Relaxed structures from a DFT study of the reaction Ge (second layer) + Si (top layer) → Ge (top layer) + Si (second layer) (direct exchange between the top two layers; the two bonded atoms swap places directly, with no adatom or vacancy to help) on H-covered Si(001)-2×1, strained by +3.0% in its plane

They can include metastable forms and reference structures, such as a clean host or a free molecule. Learned potentials proposed many of the starting structures, and made any amorphous part.

A slab (GeH48Si111), relaxed in r2SCAN+rVV10 with the first 64 atoms held:
160
Lattice="15.836 0 0 0 15.836 0 0 0 22.5" pbc="T T F"
H 1.98 0.826 6
H 5.939 0.826 6
H 9.898 0.826 6
H 13.857 0.826 6
H 1.98 3.134 6
H 5.939 3.134 6
H 9.898 3.134 6
H 13.857 3.134 6
H 1.98 4.785 6
H 5.939 4.785 6
H 9.898 4.785 6
H 13.857 4.785 6
H 1.98 7.093 6
H 5.939 7.093 6
H 9.898 7.093 6
H 13.857 7.093 6
H 1.98 8.743 6
H 5.939 8.743 6
H 9.898 8.743 6
H 13.857 8.743 6
H 1.98 11.052 6
H 5.939 11.052 6
H 9.898 11.052 6
H 13.857 11.052 6
H 1.98 12.703 6
H 5.939 12.703 6
H 9.898 12.703 6
H 13.857 12.703 6
H 1.98 15.011 6
H 5.939 15.011 6
H 9.898 15.011 6
H 13.857 15.011 6
Si 1.98 1.98 6.943
Si 5.939 1.98 6.943
Si 9.898 1.98 6.943
Si 13.857 1.98 6.943
Si 1.98 5.939 6.943
Si 5.939 5.939 6.943
Si 9.898 5.939 6.943
Si 13.857 5.939 6.943
Si 1.98 9.898 6.943
Si 5.939 9.898 6.943
Si 9.898 9.898 6.943
Si 13.857 9.898 6.943
Si 1.98 13.857 6.943
Si 5.939 13.857 6.943
Si 9.898 13.857 6.943
Si 13.857 13.857 6.943
Si 0 1.98 8.273
Si 3.959 1.98 8.273
Si 7.918 1.98 8.273
Si 11.877 1.98 8.273
Si 0 5.939 8.273
Si 3.959 5.939 8.273
Si 7.918 5.939 8.273
Si 11.877 5.939 8.273
Si 0 9.898 8.273
Si 3.959 9.898 8.273
Si 7.918 9.898 8.273
Si 11.877 9.898 8.273
Si 0 13.857 8.273
Si 3.959 13.857 8.273
Si 7.918 13.857 8.273
Si 11.877 13.857 8.273
Si 3.992 0 9.6
Si 7.885 0 9.6
Si 11.911 0 9.6
Si 15.803 0 9.6
Si 3.991 3.958 9.6
Si 7.886 3.959 9.601
Si 11.91 3.959 9.6
Si 15.803 3.959 9.6
Si 3.992 7.918 9.602
Si 7.885 7.918 9.601
Si 11.908 7.918 9.602
Si 15.803 7.918 9.601
Si 3.992 11.878 9.6
Si 7.886 11.877 9.601
Si 11.91 11.877 9.6
Si 15.804 11.877 9.6
Si 1.98 0 10.835
Si 9.898 0 10.833
Si 1.979 3.959 10.835
Si 9.899 3.959 10.836
Si 1.979 7.918 10.835
Si 9.895 7.918 10.839
Si 1.98 11.877 10.835
Si 9.899 11.877 10.836
Si 5.938 0 11.021
Si 13.857 0 11.021
Si 5.938 3.958 11.02
Si 13.857 3.958 11.02
Si 5.94 7.918 11.023
Si 13.856 7.918 11.022
Si 5.938 11.879 11.02
Si 13.857 11.878 11.02
Si 1.979 1.979 12.113
Si 9.898 1.979 12.112
Si 1.979 5.938 12.113
Si 9.896 5.937 12.117
Si 1.979 9.898 12.113
Si 9.896 9.899 12.117
Si 1.98 13.857 12.113
Si 9.898 13.857 12.112
Si 5.938 1.979 12.399
Si 13.857 1.979 12.399
Si 5.936 5.935 12.399
Si 13.857 5.937 12.399
Si 5.936 9.901 12.399
Si 13.857 9.899 12.399
Si 5.938 13.857 12.399
Si 13.857 13.857 12.399
Si 0.13 1.979 13.595
Si 3.829 1.979 13.596
Si 8.048 1.974 13.594
Si 11.748 1.979 13.595
Si 0.129 5.938 13.595
Si 3.828 5.938 13.596
Si 8.043 5.915 13.593
Si 11.75 5.936 13.597
Si 0.129 9.898 13.595
Si 3.828 9.898 13.596
Si 8.043 9.921 13.593
Si 11.75 9.9 13.598
Si 0.13 13.857 13.595
Si 3.829 13.857 13.596
Si 8.048 13.862 13.594
Si 11.748 13.857 13.595
Si 0.768 0 14.771
Si 3.19 0 14.771
Si 8.687 0 14.771
Si 11.109 0 14.771
Si 8.686 3.947 14.772
Si 0.768 3.959 14.771
Si 3.189 3.958 14.771
Si 11.108 3.956 14.772
Si 0.768 7.918 14.77
Si 3.19 7.918 14.77
Ge 8.682 7.918 14.806
Si 11.142 7.918 14.778
Si 0.768 11.877 14.771
Si 3.19 11.878 14.771
Si 8.685 11.89 14.772
Si 11.108 11.88 14.772
H 0.276 0 16.181
H 3.682 0 16.181
H 8.193 0 16.18
H 11.602 0 16.181
H 8.192 3.949 16.182
H 0.275 3.958 16.181
H 3.681 3.959 16.182
H 11.6 3.955 16.182
H 0.276 7.918 16.18
H 3.682 7.918 16.181
H 11.645 7.918 16.184
H 0.276 11.877 16.181
H 3.682 11.878 16.181
H 8.191 11.887 16.182
H 11.6 11.881 16.183
H 8.174 7.917 16.258

A slab (GeH48Si111), relaxed in r2SCAN+rVV10 with the first 64 atoms held:
160
Lattice="15.836 0 0 0 15.836 0 0 0 22.5" pbc="T T F"
H 1.98 0.826 6
H 5.939 0.826 6
H 9.898 0.826 6
H 13.857 0.826 6
H 1.98 3.134 6
H 5.939 3.134 6
H 9.898 3.134 6
H 13.857 3.134 6
H 1.98 4.785 6
H 5.939 4.785 6
H 9.898 4.785 6
H 13.857 4.785 6
H 1.98 7.093 6
H 5.939 7.093 6
H 9.898 7.093 6
H 13.857 7.093 6
H 1.98 8.743 6
H 5.939 8.743 6
H 9.898 8.743 6
H 13.857 8.743 6
H 1.98 11.052 6
H 5.939 11.052 6
H 9.898 11.052 6
H 13.857 11.052 6
H 1.98 12.703 6
H 5.939 12.703 6
H 9.898 12.703 6
H 13.857 12.703 6
H 1.98 15.011 6
H 5.939 15.011 6
H 9.898 15.011 6
H 13.857 15.011 6
Si 1.98 1.98 6.943
Si 5.939 1.98 6.943
Si 9.898 1.98 6.943
Si 13.857 1.98 6.943
Si 1.98 5.939 6.943
Si 5.939 5.939 6.943
Si 9.898 5.939 6.943
Si 13.857 5.939 6.943
Si 1.98 9.898 6.943
Si 5.939 9.898 6.943
Si 9.898 9.898 6.943
Si 13.857 9.898 6.943
Si 1.98 13.857 6.943
Si 5.939 13.857 6.943
Si 9.898 13.857 6.943
Si 13.857 13.857 6.943
Si 0 1.98 8.273
Si 3.959 1.98 8.273
Si 7.918 1.98 8.273
Si 11.877 1.98 8.273
Si 0 5.939 8.273
Si 3.959 5.939 8.273
Si 7.918 5.939 8.273
Si 11.877 5.939 8.273
Si 0 9.898 8.273
Si 3.959 9.898 8.273
Si 7.918 9.898 8.273
Si 11.877 9.898 8.273
Si 0 13.857 8.273
Si 3.959 13.857 8.273
Si 7.918 13.857 8.273
Si 11.877 13.857 8.273
Si 3.992 -0.001 9.6
Si 7.886 0 9.601
Si 11.91 0 9.6
Si 15.804 0 9.6
Si 3.992 3.959 9.602
Si 7.885 3.959 9.601
Si 11.908 3.959 9.603
Si 15.802 3.959 9.601
Si 3.992 7.918 9.6
Si 7.886 7.918 9.601
Si 11.91 7.918 9.6
Si 15.804 7.918 9.6
Si 3.992 11.877 9.6
Si 7.885 11.877 9.6
Si 11.911 11.877 9.6
Si 15.803 11.877 9.6
Si 1.98 0 10.835
Si 9.899 0 10.836
Si 1.979 3.959 10.835
Si 9.895 3.959 10.839
Si 1.98 7.918 10.835
Si 9.899 7.918 10.836
Si 1.979 11.877 10.835
Si 9.898 11.877 10.833
Si 5.938 -0.002 11.02
Si 13.857 -0.001 11.02
Si 5.939 3.959 11.023
Si 13.856 3.959 11.022
Si 5.938 7.92 11.02
Si 13.857 7.919 11.02
Si 5.938 11.877 11.021
Si 13.857 11.877 11.021
Si 1.979 1.979 12.113
Si 9.896 1.978 12.117
Si 1.979 5.939 12.113
Si 9.896 5.94 12.117
Si 1.98 9.898 12.113
Si 9.898 9.898 12.112
Si 1.98 13.856 12.113
Si 9.898 13.856 12.112
Si 5.936 1.976 12.399
Si 13.857 1.977 12.399
Si 5.936 5.942 12.399
Si 13.857 5.941 12.399
Si 5.938 9.898 12.4
Si 13.857 9.898 12.399
Si 5.938 13.856 12.399
Si 13.857 13.856 12.399
Si 0.129 1.979 13.595
Si 3.828 1.979 13.596
Si 8.043 1.956 13.592
Si 11.75 1.977 13.597
Si 0.129 5.939 13.595
Si 3.828 5.939 13.596
Si 11.75 5.941 13.597
Si 8.043 5.962 13.592
Si 0.13 9.898 13.595
Si 3.829 9.898 13.596
Si 8.048 9.903 13.594
Si 11.748 9.898 13.595
Si 0.13 13.856 13.595
Si 3.829 13.856 13.596
Si 8.048 13.851 13.594
Si 11.748 13.856 13.595
Si 0.768 0 14.771
Si 3.19 -0.001 14.771
Si 0.768 3.959 14.77
Si 3.19 3.959 14.77
Ge 8.682 3.959 14.806
Si 11.142 3.959 14.778
Si 0.768 7.918 14.771
Si 3.19 7.919 14.771
Si 8.685 7.931 14.772
Si 11.108 7.921 14.772
Si 0.768 11.877 14.771
Si 3.19 11.877 14.771
Si 8.687 11.877 14.771
Si 11.109 11.877 14.771
Si 8.685 15.824 14.772
Si 11.108 15.833 14.772
H 0.275 -0.001 16.181
H 3.682 0 16.181
H 0.276 3.959 16.18
H 3.682 3.959 16.181
H 11.645 3.959 16.184
H 0.275 7.918 16.181
H 3.682 7.919 16.181
H 8.192 7.928 16.182
H 11.6 7.923 16.183
H 0.276 11.877 16.181
H 3.682 11.878 16.181
H 8.193 11.877 16.18
H 11.602 11.877 16.181
H 8.191 15.826 16.182
H 11.6 15.832 16.183
H 8.174 3.959 16.257

A slab (GeH48Si111), relaxed in r2SCAN+rVV10 with the first 64 atoms held:
160
Lattice="15.836 0 0 0 15.836 0 0 0 22.5" pbc="T T F"
H 1.98 0.826 6
H 5.939 0.826 6
H 9.898 0.826 6
H 13.857 0.826 6
H 1.98 3.134 6
H 5.939 3.134 6
H 9.898 3.134 6
H 13.857 3.134 6
H 1.98 4.785 6
H 5.939 4.785 6
H 9.898 4.785 6
H 13.857 4.785 6
H 1.98 7.093 6
H 5.939 7.093 6
H 9.898 7.093 6
H 13.857 7.093 6
H 1.98 8.743 6
H 5.939 8.743 6
H 9.898 8.743 6
H 13.857 8.743 6
H 1.98 11.052 6
H 5.939 11.052 6
H 9.898 11.052 6
H 13.857 11.052 6
H 1.98 12.703 6
H 5.939 12.703 6
H 9.898 12.703 6
H 13.857 12.703 6
H 1.98 15.011 6
H 5.939 15.011 6
H 9.898 15.011 6
H 13.857 15.011 6
Si 1.98 1.98 6.943
Si 5.939 1.98 6.943
Si 9.898 1.98 6.943
Si 13.857 1.98 6.943
Si 1.98 5.939 6.943
Si 5.939 5.939 6.943
Si 9.898 5.939 6.943
Si 13.857 5.939 6.943
Si 1.98 9.898 6.943
Si 5.939 9.898 6.943
Si 9.898 9.898 6.943
Si 13.857 9.898 6.943
Si 1.98 13.857 6.943
Si 5.939 13.857 6.943
Si 9.898 13.857 6.943
Si 13.857 13.857 6.943
Si 0 1.98 8.273
Si 3.959 1.98 8.273
Si 7.918 1.98 8.273
Si 11.877 1.98 8.273
Si 0 5.939 8.273
Si 3.959 5.939 8.273
Si 7.918 5.939 8.273
Si 11.877 5.939 8.273
Si 0 9.898 8.273
Si 3.959 9.898 8.273
Si 7.918 9.898 8.273
Si 11.877 9.898 8.273
Si 0 13.857 8.273
Si 3.959 13.857 8.273
Si 7.918 13.857 8.273
Si 11.877 13.857 8.273
Si 3.993 0 9.601
Si 7.886 0 9.601
Si 11.911 0 9.6
Si 15.804 0 9.6
Si 3.99 3.958 9.599
Si 7.885 3.96 9.602
Si 11.91 3.958 9.6
Si 15.802 3.959 9.6
Si 3.99 7.919 9.599
Si 7.885 7.917 9.602
Si 11.91 7.919 9.6
Si 15.802 7.918 9.6
Si 3.993 11.877 9.601
Si 7.886 11.877 9.601
Si 11.91 11.877 9.6
Si 15.804 11.877 9.6
Si 1.98 0 10.835
Si 9.899 0.001 10.835
Si 1.978 3.958 10.834
Si 9.899 3.959 10.836
Si 1.978 7.919 10.835
Si 9.899 7.918 10.836
Si 1.98 11.877 10.835
Si 9.899 11.876 10.835
Si 5.94 0.001 11.023
Si 13.858 -0.001 11.019
Si 5.935 3.957 11.02
Si 13.856 3.959 11.022
Si 5.935 7.92 11.02
Si 13.856 7.918 11.022
Si 5.94 11.876 11.023
Si 13.858 11.878 11.019
Si 1.98 1.979 12.113
Si 9.9 1.98 12.116
Si 1.97 5.938 12.111
Si 9.913 5.939 12.11
Si 1.98 9.898 12.113
Si 9.9 9.897 12.116
Si 1.981 13.856 12.113
Si 9.899 13.857 12.112
Si 5.939 1.98 12.404
Si 13.859 1.978 12.398
Si 5.908 5.938 12.389
Si 13.855 5.938 12.402
Si 5.939 9.897 12.404
Si 13.858 9.9 12.398
Si 5.939 13.856 12.401
Si 13.858 13.856 12.398
Si 0.129 1.978 13.595
Si 3.829 1.98 13.597
Si 8.051 1.972 13.6
Si 11.753 1.977 13.595
Si 0.125 5.938 13.597
Si 3.815 5.938 13.595
Ge 8.031 5.939 13.624
Si 11.75 5.939 13.599
Si 0.129 9.898 13.595
Si 3.829 9.898 13.597
Si 8.051 9.906 13.6
Si 11.753 9.9 13.595
Si 0.13 13.857 13.595
Si 3.83 13.856 13.596
Si 8.05 13.856 13.594
Si 11.75 13.857 13.594
Si 0.768 0 14.771
Si 3.19 0 14.771
Si 8.704 3.924 14.801
Si 0.764 3.958 14.771
Si 3.185 3.958 14.772
Si 11.122 3.953 14.776
Si 0.764 7.919 14.77
Si 3.185 7.919 14.771
Si 11.122 7.924 14.776
Si 8.703 7.953 14.801
Si 0.768 11.877 14.771
Si 3.19 11.877 14.772
Si 8.691 11.883 14.771
Si 11.112 11.879 14.771
Si 8.69 15.83 14.771
Si 11.112 15.834 14.771
H 0.276 -0.001 16.181
H 3.682 0 16.182
H 8.22 3.916 16.214
H 0.271 3.957 16.181
H 3.679 3.962 16.181
H 11.627 3.954 16.182
H 0.271 7.92 16.18
H 3.679 7.915 16.181
H 11.626 7.923 16.182
H 8.22 7.96 16.214
H 0.275 11.877 16.181
H 3.682 11.877 16.182
H 8.198 11.882 16.181
H 11.605 11.88 16.181
H 8.198 15.83 16.181
H 11.605 15.833 16.181
